Relaxed surfaces of Be2C5B5 (P21/m)

Miller indices refer to the conventional cell with roughly a = 4.7 Å, b = 6.2 Å, c = 7.2 Å, beta = 109.1°. A slab's termination, or an adsorbate's site, needn't be the most stable one. Unless it was free, the lattice is the bulk crystal's, which may come from another functional.

A (010) slab with B2Be2 beyond the crystal's formula (B82Be34C80, net moment 1.6 μB), relaxed in r2SCAN:
196
Lattice="9.7407 0 0 3.7426 12.9923 0 0 0 28.7669" pbc="T T F"
Be 8.791 6.686 8.726
Be 1.986 0.245 8.787
Be 5.401 3.449 8.757
Be 12.172 9.933 8.793
Be 7.725 11.19 8.918
C 9.153 5.207 9.618
B 10.364 6.234 9.647
C 7.318 7.102 9.648
C 6.163 11.695 9.622
C 8.841 12.305 9.553
B 6.189 0.413 9.673
C 3.115 1.259 9.679
C 5.774 1.945 9.664
B 4.24 2.314 9.666
B 6.936 2.995 9.744
C 3.945 3.847 9.685
B 2.437 4.32 9.708
C 6.494 4.487 9.659
B 5.014 5.017 9.733
B 7.617 5.565 9.658
C 2.095 5.825 9.669
B 3.188 6.911 9.721
B 5.797 7.555 9.72
C 9.871 7.735 9.663
B 8.397 8.249 9.692
C 2.783 8.437 9.679
B 11.004 8.797 9.713
C 5.445 9.042 9.713
B 3.992 9.46 9.707
C 3.518 10.977 9.705
B 4.609 12.053 9.697
B 7.372 12.802 9.704
C 0.572 0.606 9.767
B 1.639 1.784 9.793
B 9.584 3.714 9.752
C 4.67 6.506 9.836
C 8.054 9.756 9.813
B 6.491 10.097 9.765
C 10.729 10.341 9.753
B 9.262 10.815 9.787
B 11.791 11.514 9.779
C 7.672 0.019 9.883
B 8.801 1.047 9.891
C 1.303 3.277 9.852
C 8.446 2.601 10.031
Be 5.317 3.339 11.024
Be 8.831 6.665 10.96
Be 12.195 9.852 11.019
Be 2.069 0.173 11.052
B 8.287 3.228 11.372
Be 1.391 3.291 11.637
Be 4.646 6.514 11.627
Be 8.017 9.748 11.639
Be 11.391 12.968 11.668
C 8.023 4.034 12.588
B 7.626 5.56 12.719
C 2.046 0.132 12.813
C 4.639 0.808 12.82
C 5.421 3.38 12.828
C 6.142 6.034 12.834
B 10.326 6.19 12.798
C 8.791 6.61 12.771
C 11.392 7.301 12.816
B 8.423 8.163 12.83
B 10.998 8.79 12.813
C 9.507 9.28 12.837
C 12.164 9.869 12.809
C 7.695 11.174 12.844
B 4.623 12.05 12.846
B 7.334 12.7 12.815
B 6.111 0.393 12.882
B 8.834 1.051 12.922
C 7.311 1.415 12.917
B 1.689 1.674 12.865
C 9.962 2.149 12.909
B 4.256 2.279 12.85
C 2.768 2.793 12.881
B 6.911 2.909 12.853
B 9.556 3.633 12.867
B 2.484 4.324 12.93
C 10.704 4.672 12.878
B 5.058 4.924 12.858
C 3.602 5.414 12.919
B 3.14 6.898 12.896
B 5.845 7.564 12.885
C 4.328 7.921 12.907
C 6.967 8.657 12.872
B 3.953 9.437 12.85
B 6.513 10.149 12.873
C 5.02 10.555 12.855
B 9.214 10.811 12.854
B 11.793 11.41 12.862
C 10.333 11.898 12.871
C 12.873 12.53 12.879
Be 4.669 6.462 14.141
Be 8.069 9.719 14.105
Be 11.368 12.928 14.149
Be 1.316 3.217 14.158
Be 2.115 0.064 14.618
Be 8.814 6.53 14.626
Be 12.167 9.776 14.609
Be 5.414 3.273 14.661
C 9.882 7.579 15.848
B 11 8.668 15.837
C 6.172 11.577 15.85
B 4.65 11.941 15.845
C 0.611 0.463 15.888
B 8.86 0.942 15.921
C 3.15 1.094 15.895
B 1.69 1.583 15.905
C 5.788 1.818 15.923
B 4.27 2.181 15.913
C 8.463 2.438 15.912
B 6.971 2.844 15.893
B 9.53 3.555 15.917
C 3.977 3.712 15.93
C 6.516 4.336 15.895
B 5.06 4.829 15.937
C 9.155 5.071 15.859
B 7.638 5.428 15.882
B 10.343 6.094 15.871
C 7.342 6.958 15.933
B 8.425 8.068 15.909
C 2.78 8.321 15.889
B 3.928 9.359 15.9
C 8.062 9.613 15.938
B 6.572 10.083 15.914
C 10.715 10.2 15.886
B 9.228 10.713 15.916
C 3.521 10.844 15.858
B 11.794 11.319 15.902
C 8.844 12.184 15.946
B 7.373 12.599 15.885
B 6.149 0.292 15.952
C 1.319 3.123 15.958
B 2.485 4.202 15.954
C 2.091 5.691 15.95
C 4.692 6.382 15.996
B 3.157 6.802 15.969
B 5.858 7.432 16.048
C 11.437 12.86 15.954
C 5.46 8.958 16.178
Be 2.092 0.024 17.099
Be 5.467 3.245 17.128
Be 8.837 6.478 17.14
Be 12.092 9.701 17.13
B 5.196 9.765 17.394
Be 1.288 3.141 17.748
Be 8.167 9.654 17.743
Be 11.414 12.819 17.714
Be 4.652 6.327 17.807
C 5.038 10.391 18.736
C 8.814 6.486 18.931
C 12.181 9.716 18.915
B 4.682 11.945 18.876
C 5.812 12.973 18.884
B 1.692 1.478 18.988
B 4.221 2.177 18.98
C 2.754 2.651 19.014
B 6.992 2.895 19.002
C 5.429 3.236 18.954
B 7.687 5.437 19.047
B 10.295 6.082 19.046
B 8.469 7.975 19.034
B 3.899 9.278 19.014
B 6.547 9.997 19.023
B 11.844 11.208 18.974
C 12.912 12.386 19
B 6.111 0.19 19.063
B 8.874 0.939 19.07
C 7.32 1.298 19.145
C 9.965 2.015 19.062
B 9.491 3.532 19.06
C 8.039 3.95 19.054
B 2.479 4.195 19.054
C 10.7 4.555 19.088
B 5.086 4.743 19.075
C 3.612 5.258 19.104
C 6.166 5.89 19.119
B 3.119 6.758 19.12
C 11.388 7.167 19.098
B 5.866 7.427 19.109
C 4.331 7.785 19.149
C 6.989 8.505 19.108
B 11.046 8.673 19.059
C 9.538 9.145 19.082
B 9.244 10.678 19.101
C 7.709 11.047 19.102
C 10.369 11.733 19.088
B 7.294 12.579 19.094
C 4.642 0.687 19.214
Be 5.758 1.802 19.849
Be 1.311 3.059 19.974
Be 4.693 6.306 20.04
Be 8.082 9.543 20.01
Be 11.497 12.748 19.98

A (010) slab with Be6 beyond the crystal's formula (B80Be38C80), relaxed in r2SCAN:
198
Lattice="9.3621 0 0 -4.6664 13.5176 0 0 0 26.2572" pbc="T T F"
Be 7.818 1.369 7.531
Be 0.804 8.136 7.55
Be 5.5 8.183 7.522
Be 3.127 1.361 7.558
Be 3.113 4.193 7.637
Be 7.799 4.191 7.641
Be 0.792 10.948 7.655
C -0.758 2.763 8.301
C 3.923 2.77 8.293
C -0.773 10.925 8.31
B 0.081 1.412 8.448
B 4.771 4.131 8.442
C 1.595 4.164 8.381
C 6.276 4.161 8.366
C 3.981 8.183 8.424
C -3.087 9.504 8.381
C 1.576 9.512 8.36
B 4.687 9.616 8.405
B -2.324 10.887 8.375
C 3.927 10.915 8.385
C 3.892 0.133 8.539
C 8.587 0.099 8.459
C 1.62 1.404 8.485
B 4.762 1.43 8.48
C 6.307 1.4 8.483
B 2.3 2.791 8.519
B 6.983 2.788 8.512
B 0.091 4.124 8.459
C 3.907 5.449 8.549
B -0.001 6.776 8.528
B 4.68 6.797 8.492
C 1.569 6.885 8.526
C 6.242 6.88 8.5
B -2.259 8.191 8.479
C -0.712 8.153 8.476
B 2.444 8.193 8.46
B -0.061 9.556 8.494
B 2.455 10.881 8.467
B 4.703 12.218 8.462
B -2.364 13.499 8.523
B 2.34 13.512 8.485
C -0.775 5.439 8.565
B 2.316 5.532 8.586
B 6.988 5.533 8.572
C -3.117 12.192 8.556
C 1.55 12.205 8.559
B -0.041 12.283 8.559
Be 5.488 8.253 9.795
Be 3.032 1.235 9.907
Be 7.756 1.245 9.876
Be 0.794 8.152 9.858
Be -0.822 5.326 10.425
Be 3.862 5.328 10.412
Be -3.156 12.085 10.363
Be 1.535 12.083 10.397
C 0.776 2.623 11.54
C 5.455 2.623 11.53
B 0.037 1.292 11.578
C 3.118 1.318 11.611
B 4.716 1.294 11.578
C 7.8 1.319 11.592
B 2.297 2.691 11.571
B 6.978 2.69 11.56
B -0.01 3.941 11.581
B 4.671 3.942 11.571
C 3.099 4.037 11.576
C 7.779 4.037 11.581
C 0.689 5.342 11.598
C 5.37 5.344 11.586
B 2.256 5.35 11.598
B 6.935 5.351 11.602
C -1.578 6.657 11.595
B -0.02 6.711 11.611
C 3.105 6.656 11.586
B 4.664 6.715 11.591
B -2.304 8.054 11.572
C 0.784 8.076 11.596
B 2.382 8.053 11.581
C 5.465 8.08 11.567
C -1.557 9.385 11.554
C 3.123 9.382 11.563
B -0.033 9.451 11.575
B 4.649 9.452 11.576
B -2.343 10.707 11.588
B 2.341 10.702 11.588
C 0.768 10.797 11.579
C 5.449 10.8 11.593
C -1.641 12.1 11.606
B -0.076 12.11 11.603
C 3.041 12.1 11.598
B 4.608 12.109 11.604
C -3.91 13.414 11.603
C 0.771 13.415 11.596
B -2.355 13.462 11.619
B 2.33 13.466 11.602
Be -0.821 5.298 12.876
Be 3.865 5.306 12.856
Be -3.151 12.068 12.861
Be 1.536 12.076 12.853
Be 3.16 1.442 13.404
Be 7.846 1.449 13.396
Be 0.831 8.212 13.401
Be 5.517 8.22 13.381
B 7.051 0.055 14.639
B 4.716 6.806 14.646
C 1.578 12.2 14.646
B 2.366 0.051 14.655
C 3.925 0.103 14.661
C 8.606 0.104 14.654
B 0.088 1.409 14.653
C 1.655 1.418 14.659
B 4.772 1.408 14.654
C 6.337 1.418 14.651
C -0.753 2.718 14.664
C 3.928 2.72 14.678
B 2.355 2.816 14.669
B 7.039 2.811 14.669
B 0.047 4.065 14.681
C 1.573 4.136 14.694
B 4.729 4.066 14.682
C 6.253 4.132 14.703
C -0.769 5.438 14.69
C 3.912 5.441 14.661
B 2.314 5.464 14.676
B 6.999 5.463 14.685
B 0.032 6.802 14.666
C 1.59 6.862 14.671
C 6.274 6.861 14.662
B -2.239 8.167 14.655
C -0.674 8.173 14.671
B 2.44 8.167 14.659
C 4.007 8.176 14.66
C -3.083 9.48 14.676
C 1.597 9.48 14.681
B 0.024 9.576 14.686
B 4.705 9.576 14.676
B -2.283 10.828 14.697
B 2.398 10.827 14.686
C -0.76 10.895 14.727
C 3.92 10.894 14.717
C -3.104 12.199 14.665
B -0.02 12.224 14.679
B 4.659 12.225 14.679
Be 0.834 8.19 15.846
Be 5.517 8.192 15.833
Be 3.161 1.434 15.86
Be 7.852 1.432 15.894
Be 1.664 12.283 16.35
Be 3.902 5.365 16.399
Be -3.06 12.273 16.381
Be -0.792 5.265 16.462
B 7.06 0.018 17.734
B 4.737 1.234 17.698
C 3.146 1.313 17.699
C 7.813 1.326 17.701
C 3.127 6.633 17.731
B 4.697 6.742 17.729
B -2.292 7.985 17.685
B 2.38 7.986 17.671
C 0.788 8.069 17.708
C 5.471 8.078 17.693
B -2.287 10.729 17.745
B 2.396 10.727 17.738
C 0.803 13.385 17.718
B 2.356 0.005 17.772
B -0.007 1.3 17.795
B 2.241 2.636 17.79
B 4.757 3.962 17.763
C 0.715 5.335 17.833
B 2.252 5.325 17.798
B 6.955 5.327 17.778
C 5.407 5.365 17.781
C -1.547 6.637 17.757
B 0.016 6.721 17.766
B -0.076 9.387 17.815
B 4.605 9.394 17.798
C -1.611 12.118 17.775
B -0.066 12.088 17.777
C 3.076 12.114 17.772
B 4.614 12.106 17.809
C -3.891 13.419 17.798
C 0.769 2.603 17.872
C 5.469 2.592 17.947
B 7.02 2.631 17.882
B 0.009 3.902 17.853
C 3.12 4.006 17.897
C 7.782 4.013 17.876
C -1.58 9.356 17.892
C 3.101 9.353 17.876
C 0.773 10.747 17.964
C 5.454 10.755 17.956
Be 3.904 2.569 18.602
Be -3.103 9.326 18.616
Be 1.582 9.324 18.621
Be -0.804 5.334 18.735
Be 3.892 5.382 18.707
Be -3.122 12.148 18.726
Be 1.569 12.156 18.699

A (010) slab with Be4 beyond the crystal's formula (B40Be20C40, net moment 1 μB), relaxed in r2SCAN:
100
Lattice="7.155 0 0 -3.0721 8.8437 0 0 0 26.2572" pbc="T T F"
Be -0.637 6.376 7.376
Be 0.833 1.922 7.536
Be 3.465 2.873 7.634
Be 1.875 7.273 7.559
C 2.394 1.636 8.315
C 2.947 4.299 8.391
C 0.849 6.061 8.445
C 1.413 8.706 8.414
B 1.411 0.396 8.478
C -0.108 0.79 8.515
B 3.958 1.275 8.452
B -0.732 2.241 8.497
C 4.912 2.532 8.537
B 1.886 3.18 8.537
C 0.348 3.362 8.494
B -0.135 4.841 8.508
C -1.632 5.222 8.507
B 2.417 5.716 8.496
B -2.243 6.663 8.471
C 3.382 6.952 8.524
C -1.174 7.778 8.495
B 4.479 4.073 8.565
B 0.352 7.588 8.594
B 2.933 8.47 8.57
Be 0.692 1.956 9.898
Be -0.754 6.358 9.874
Be 4.775 2.525 10.409
Be 3.234 6.948 10.401
C 2.739 0.131 11.537
C 1.203 4.553 11.535
B 1.241 0.394 11.573
C 5.278 1.103 11.585
B 3.728 1.305 11.568
C 0.739 1.911 11.609
B 6.337 2.223 11.607
C 3.302 2.823 11.57
B 1.767 3.139 11.569
C 5.777 3.677 11.587
B 4.264 4.05 11.591
B -0.295 4.819 11.578
C 3.743 5.526 11.581
B 2.192 5.727 11.57
C -0.799 6.334 11.609
B 4.804 6.644 11.603
C 1.767 7.243 11.584
B 0.23 7.557 11.578
C 4.241 8.098 11.583
B 2.728 8.47 11.595
Be 3.212 6.934 12.849
Be 4.747 2.516 12.853
Be 0.871 1.91 13.408
Be -0.664 6.328 13.404
C 4.881 2.51 14.648
B -2.255 6.621 14.65
C 3.344 6.933 14.648
B 1.355 0.374 14.662
C -0.158 0.746 14.674
B 3.853 1.287 14.68
C 2.316 1.6 14.673
B -0.721 2.199 14.654
B 1.891 3.117 14.687
C 0.339 3.318 14.676
B 4.378 4.025 14.68
C 2.88 4.291 14.722
B -0.181 4.793 14.666
C -1.694 5.166 14.67
B 2.316 5.705 14.688
C 0.781 6.021 14.687
B 0.355 7.539 14.689
C -1.196 7.741 14.672
B 2.842 8.45 14.684
C 1.343 8.713 14.72
Be -0.693 6.319 15.848
Be 0.849 1.896 15.856
Be 4.837 2.486 16.383
Be 3.39 6.887 16.359
B 1.149 0.374 17.687
B 3.731 1.256 17.663
C 0.701 1.892 17.733
C 5.715 3.621 17.75
B 4.218 4.003 17.749
B -0.396 4.771 17.692
B 2.197 5.664 17.72
C -0.829 6.312 17.72
C 4.191 8.054 17.742
C 2.67 0.138 17.844
C 5.257 1.066 17.762
B 6.326 2.181 17.786
C 3.233 2.783 17.812
B 1.666 3.127 17.761
C 3.735 5.482 17.763
B 4.815 6.602 17.761
B 0.125 7.569 17.805
B 2.672 8.447 17.779
C 1.136 4.545 17.866
C 1.689 7.208 17.942
Be 0.618 5.971 18.623
Be 2.208 1.571 18.698
Be 3.25 6.922 18.721
Be 4.72 2.468 18.881

A (010) slab with B2 beyond the crystal's formula (B82Be32C80, net moment 1.3 μB), relaxed in r2SCAN:
194
Lattice="9.3621 0 0 -4.6664 13.5176 0 0 0 28.7669" pbc="T T F"
Be 3.951 5.493 8.715
Be -0.735 5.488 8.753
Be 1.623 12.236 8.777
Be -3.081 12.252 8.792
B 4.769 4.064 9.63
C 3.193 4.156 9.614
C 0.778 5.486 9.647
B 2.332 5.482 9.648
C 5.453 5.479 9.625
C 3.177 6.792 9.645
C 5.513 0.031 9.673
B 4.747 1.408 9.686
C 5.551 2.739 9.659
B 2.469 2.777 9.742
B 7.103 2.769 9.747
B 0.064 4.106 9.742
C 7.866 4.155 9.677
B 6.998 5.474 9.655
C -1.509 6.786 9.687
B 0.074 6.888 9.733
B 4.758 6.89 9.703
B -2.279 8.171 9.723
B 2.402 8.17 9.712
C -1.47 9.499 9.691
B 0.079 9.528 9.728
C 3.211 9.498 9.69
B 4.76 9.53 9.726
B -2.257 10.822 9.692
B 2.424 10.818 9.697
C 0.846 10.909 9.681
C 5.525 10.916 9.692
C -1.561 12.235 9.689
B -0.009 12.231 9.691
C 3.119 12.236 9.72
B 4.669 12.236 9.735
C 0.832 0.04 9.751
B 2.413 0.123 9.775
B 7.093 0.125 9.762
C 3.212 1.444 9.836
C 0.868 8.205 9.834
C 5.55 8.208 9.82
B 0.058 1.402 9.881
C 7.89 1.452 9.894
C 0.879 2.769 10.023
Be 3.967 5.423 10.958
Be -0.883 5.47 11.016
Be -3.078 12.149 11.018
Be 1.588 12.149 11.01
B 1.195 3.347 11.354
Be 3.281 1.394 11.623
Be 0.858 8.218 11.629
Be 5.532 8.217 11.618
Be 7.831 1.431 11.671
C 1.563 4.093 12.58
B 2.337 5.468 12.72
B -0.019 4.054 12.845
B 4.728 4.05 12.795
C 6.249 4.113 12.81
C -0.768 5.425 12.819
C 3.902 5.42 12.77
B 6.988 5.442 12.835
B 0.04 6.789 12.844
C 1.593 6.838 12.835
B 4.714 6.792 12.835
B -2.296 10.807 12.833
C -0.759 10.868 12.833
C -3.099 12.183 12.811
B -0.007 12.211 12.825
C 1.579 12.18 12.813
B 4.68 12.222 12.84
B 2.379 0.024 12.857
B 7.05 0.028 12.871
C 3.93 0.084 12.861
C 8.604 0.084 12.878
B 0.081 1.381 12.919
C 1.655 1.386 12.904
B 4.783 1.387 12.912
C 6.34 1.393 12.906
C -0.763 2.699 12.916
B 2.39 2.74 12.858
C 3.935 2.694 12.871
B 7.025 2.799 12.892
C 6.271 6.841 12.852
B -2.239 8.145 12.872
B 2.44 8.145 12.889
C -0.671 8.153 12.878
C 4.006 8.155 12.877
C -3.082 9.456 12.87
B 0.028 9.542 12.883
C 1.596 9.456 12.906
B 4.716 9.539 12.883
B 2.377 10.809 12.854
C 3.924 10.868 12.856
Be 3.188 1.404 14.149
Be 7.811 1.415 14.15
Be 0.817 8.17 14.147
Be 5.535 8.156 14.116
Be 3.879 5.347 14.62
Be -3.115 12.102 14.617
Be 1.508 12.114 14.618
Be -0.839 5.362 14.651
B 4.615 12.136 15.848
B 0.016 1.295 15.927
B 4.702 1.307 15.942
C 0.772 2.649 15.911
C 5.455 2.65 15.934
B 2.319 2.709 15.913
B 6.992 2.711 15.934
B -0.02 3.978 15.884
B 4.668 3.975 15.884
C 3.1 4.062 15.861
C 7.777 4.062 15.897
C 0.69 5.362 15.889
B 2.256 5.373 15.878
C 5.367 5.365 15.889
B 6.935 5.373 15.895
C -1.575 6.677 15.915
B -0.018 6.726 15.932
C 3.103 6.679 15.932
B 4.655 6.728 15.923
B -2.293 8.075 15.932
C 5.464 8.093 15.948
B 4.715 9.463 15.922
B -2.329 10.718 15.875
C 0.761 10.824 15.896
B 2.306 10.778 15.909
C 5.459 10.819 15.851
C -1.644 12.125 15.861
B -0.088 12.131 15.855
C 3.041 12.132 15.863
C -3.909 13.434 15.889
C 0.766 13.434 15.906
B -2.354 13.49 15.896
B 2.317 13.494 15.909
C 3.116 1.337 15.954
C 7.794 1.334 15.956
B 2.359 8.049 16.047
C 0.793 8.097 15.997
C -1.553 9.404 15.957
B -0.032 9.467 15.972
C 3.132 9.424 16.187
Be -0.836 5.3 17.149
Be 3.838 5.3 17.137
Be -3.135 12.086 17.096
Be 1.415 12.123 17.144
B 3.501 10.171 17.412
Be 7.774 1.368 17.749
Be 3.108 1.368 17.757
Be 5.578 8.048 17.751
Be 0.729 8.094 17.809
C 3.817 10.749 18.744
C -0.854 5.31 18.947
C 3.827 5.312 18.933
C -3.194 12.065 18.873
C 1.484 12.074 18.931
B 4.638 12.116 18.886
B 0.027 1.281 19.031
C 1.577 1.282 19.047
B -0.064 3.988 19.041
B 4.616 3.99 19.039
B 6.975 5.347 19.044
B 4.622 6.629 19.034
B 4.631 9.412 19.025
B -2.407 10.749 19.02
B 2.227 10.741 19.025
B -2.397 13.392 19.005
B 2.283 13.394 18.992
C 3.863 13.478 19.016
B 4.704 1.286 19.076
C 6.257 1.283 19.078
C -0.829 2.602 19.075
C 3.85 2.609 19.086
B 2.272 2.699 19.07
B 6.953 2.695 19.075
C 1.485 4.02 19.077
C 6.166 4.019 19.076
B 2.294 5.348 19.055
B -0.062 6.628 19.064
C 1.519 6.726 19.121
C 6.205 6.731 19.08
B -2.302 8.044 19.112
C -0.758 8.039 19.142
B 2.364 8.036 19.119
C 3.918 8.031 19.12
C -3.17 9.363 19.09
B -0.073 9.453 19.137
C -0.856 10.778 19.108
B -0.051 12.11 19.081
C -0.817 13.486 19.094
C 1.503 9.361 19.153
Be 3.072 1.282 19.99
Be 7.777 1.265 19.975
Be 5.431 8.029 20.014
Be 0.745 8.025 20.052
